Relaxed structures: Fm-3m SrF2(110) on I-4 ZnAl2Te4(100)

3 cells of SrF2(110) on 1 of ZnAl2Te4(100), with [001] along [010]; the film is strained by +4.0% and −3.4% in the plane and +0.0% along its normal. The learned potential PET-MAD placed the film on the substrate, for up to three pairs of terminations. DFT then relaxed up to 6 Å on each side of the interface, with the rest of the substrate held and the rest of the film rigid, and the same atoms of each slab alone.

The interface (12 Al, 54 F, 27 Sr, 24 Te and 6 Zn atoms), relaxed in r2SCAN+rVV10:
123
Lattice="6.006 0 0 0 11.8358 0 0 0 51.2" pbc="T T F"
Te 4.556 7.337 6.781
Te 1.445 10.41 6.865
Al 5.968 8.815 8.287
Zn 3.402 6.426 8.809
Al 2.594 11.357 8.879
Te 1.428 1.603 9.887
Te 4.589 4.353 9.917
Te 1.482 7.556 10.117
Te 4.514 10.209 10.108
Zn 6.002 0.029 11.526
Al 3.015 2.972 11.518
Al 0.005 5.905 11.512
Te 4.437 7.488 12.926
Te 1.59 10.266 12.947
Te 4.572 1.57 13.103
Te 1.413 4.348 13.082
Al 3.003 0 14.516
Zn 3.003 5.918 14.516
Al 0 8.877 14.516
Te 1.434 1.57 15.929
Te 4.593 4.348 15.95
Te 1.569 7.488 16.106
Te 4.416 10.266 16.085
Zn 0 0 17.519
Al 3.003 2.959 17.519
Al 0 5.918 17.519
Te 4.437 7.488 18.932
Te 1.59 10.266 18.953
Te 4.572 1.57 19.109
Te 1.413 4.348 19.088
Zn 3.003 5.954 20.513
Al 5.999 8.882 20.526
Al 3.006 11.814 20.523
Te 1.524 1.662 21.865
Te 4.467 4.31 21.972
Te 4.423 10.261 22.127
Te 1.56 7.507 22.167
Zn 5.626 0.539 23.158
Al 0.401 5.418 23.206
Al 2.957 2.923 23.749
Te 4.414 1.408 25.168
Te 1.566 4.545 25.246
F 0.318 5.591 28.083
F 3.474 5.563 28.083
F 0.292 9.512 28.107
F 3.464 9.508 28.119
F 0.311 1.611 28.169
F 3.46 1.644 28.19
Sr 4.913 3.588 28.234
Sr 4.881 7.548 28.268
Sr 4.879 11.486 28.277
Sr 1.885 1.631 30.088
Sr 1.895 5.571 30.06
Sr 1.88 9.516 30.06
F 0.376 3.618 30.16
F 3.417 3.618 30.163
F 0.366 7.539 30.164
F 3.402 7.54 30.166
F 0.367 11.479 30.183
F 3.394 11.48 30.183
F 0.403 1.632 32.175
F 3.368 1.633 32.175
Sr 4.89 3.606 32.197
F 0.412 5.576 32.168
F 3.364 5.577 32.17
Sr 4.89 7.545 32.205
F 0.407 9.513 32.172
F 3.364 9.513 32.17
Sr 4.888 11.489 32.205
Sr 1.887 1.629 34.214
F 0.364 3.601 34.214
F 3.408 3.603 34.213
Sr 1.887 5.574 34.214
F 0.364 7.546 34.214
F 3.408 7.548 34.213
Sr 1.887 9.52 34.214
F 0.364 11.491 34.214
F 3.408 11.493 34.213
F 0.405 1.63 36.255
F 3.367 1.628 36.256
Sr 4.889 3.602 36.256
F 0.405 5.575 36.255
F 3.367 5.573 36.256
Sr 4.889 7.547 36.256
F 0.405 9.52 36.255
F 3.367 9.519 36.256
Sr 4.889 11.492 36.256
Sr 1.887 1.629 38.298
F 0.364 3.601 38.298
F 3.408 3.603 38.298
Sr 1.887 5.574 38.298
F 0.364 7.546 38.298
F 3.408 7.548 38.298
Sr 1.887 9.52 38.298
F 0.364 11.491 38.298
F 3.408 11.493 38.298
Sr 4.89 3.602 40.315
Sr 4.89 7.547 40.315
Sr 4.89 11.493 40.315
F 0.412 1.628 40.351
F 3.365 1.628 40.35
F 0.412 5.573 40.351
F 3.365 5.573 40.35
F 0.412 9.518 40.351
F 3.365 9.518 40.35
F 0.369 3.599 42.351
F 3.403 3.599 42.352
F 0.369 7.545 42.351
F 3.403 7.545 42.352
F 0.369 11.49 42.351
F 3.403 11.49 42.352
Sr 1.886 1.627 42.458
Sr 1.886 5.572 42.458
Sr 1.886 9.517 42.458
Sr 4.89 3.598 44.25
Sr 4.89 7.543 44.25
Sr 4.89 11.488 44.25
F 0.294 1.625 44.409
F 3.479 1.625 44.411
F 0.294 5.571 44.409
F 3.479 5.57 44.411
F 0.294 9.516 44.409
F 3.479 9.515 44.411

The strained slab of Fm-3m SrF2(110) alone (54 F and 27 Sr atoms), relaxed in r2SCAN+rVV10:
81
Lattice="6.006 0 0 0 11.8358 0 0 0 30.24" pbc="T T F"
F 0.303 1.633 6.969
F 3.486 1.633 6.963
F 0.3 5.579 6.964
F 3.486 5.577 6.965
F 0.302 9.524 6.966
F 3.487 9.523 6.965
Sr 4.896 3.605 7.125
Sr 4.896 7.551 7.125
Sr 4.897 11.496 7.126
Sr 1.892 1.635 8.915
Sr 1.893 5.581 8.915
Sr 1.891 9.525 8.915
F 0.376 3.609 9.025
F 3.41 3.607 9.025
F 0.376 7.551 9.024
F 3.41 7.553 9.024
F 0.375 11.497 9.025
F 3.408 11.498 9.024
F 0.411 1.635 11.026
F 3.366 1.635 11.027
F 0.415 5.581 11.026
F 3.367 5.58 11.025
F 0.412 9.525 11.027
F 3.366 9.526 11.026
Sr 4.893 3.609 11.061
Sr 4.893 7.554 11.062
Sr 4.893 11.498 11.063
Sr 1.889 1.637 13.079
F 0.366 3.608 13.079
F 3.41 3.61 13.079
Sr 1.889 5.582 13.079
F 0.366 7.553 13.079
F 3.41 7.555 13.079
Sr 1.889 9.527 13.079
F 0.366 11.499 13.079
F 3.41 11.5 13.079
F 0.407 1.637 15.121
F 3.369 1.635 15.121
Sr 4.892 3.609 15.121
F 0.407 5.582 15.121
F 3.369 5.581 15.121
Sr 4.892 7.554 15.121
F 0.407 9.528 15.121
F 3.369 9.526 15.121
Sr 4.892 11.5 15.121
Sr 1.889 1.637 17.164
F 0.366 3.608 17.163
F 3.41 3.61 17.163
Sr 1.889 5.582 17.164
F 0.366 7.553 17.163
F 3.41 7.555 17.163
Sr 1.889 9.527 17.164
F 0.366 11.499 17.163
F 3.41 11.5 17.163
F 0.414 1.635 19.216
F 3.368 1.635 19.216
Sr 4.892 3.61 19.18
F 0.414 5.581 19.216
F 3.368 5.581 19.216
Sr 4.892 7.555 19.18
F 0.414 9.526 19.216
F 3.368 9.526 19.216
Sr 4.892 11.5 19.18
F 0.371 3.607 21.217
F 3.405 3.607 21.218
F 0.371 7.552 21.217
F 3.405 7.552 21.218
F 0.371 11.497 21.217
F 3.405 11.497 21.218
Sr 1.888 1.634 21.323
Sr 1.888 5.58 21.323
Sr 1.888 9.525 21.323
Sr 4.892 3.605 23.115
Sr 4.892 7.55 23.115
Sr 4.892 11.496 23.115
F 0.296 1.633 23.275
F 3.482 1.632 23.277
F 0.296 5.578 23.275
F 3.482 5.577 23.277
F 0.296 9.523 23.275
F 3.482 9.523 23.277
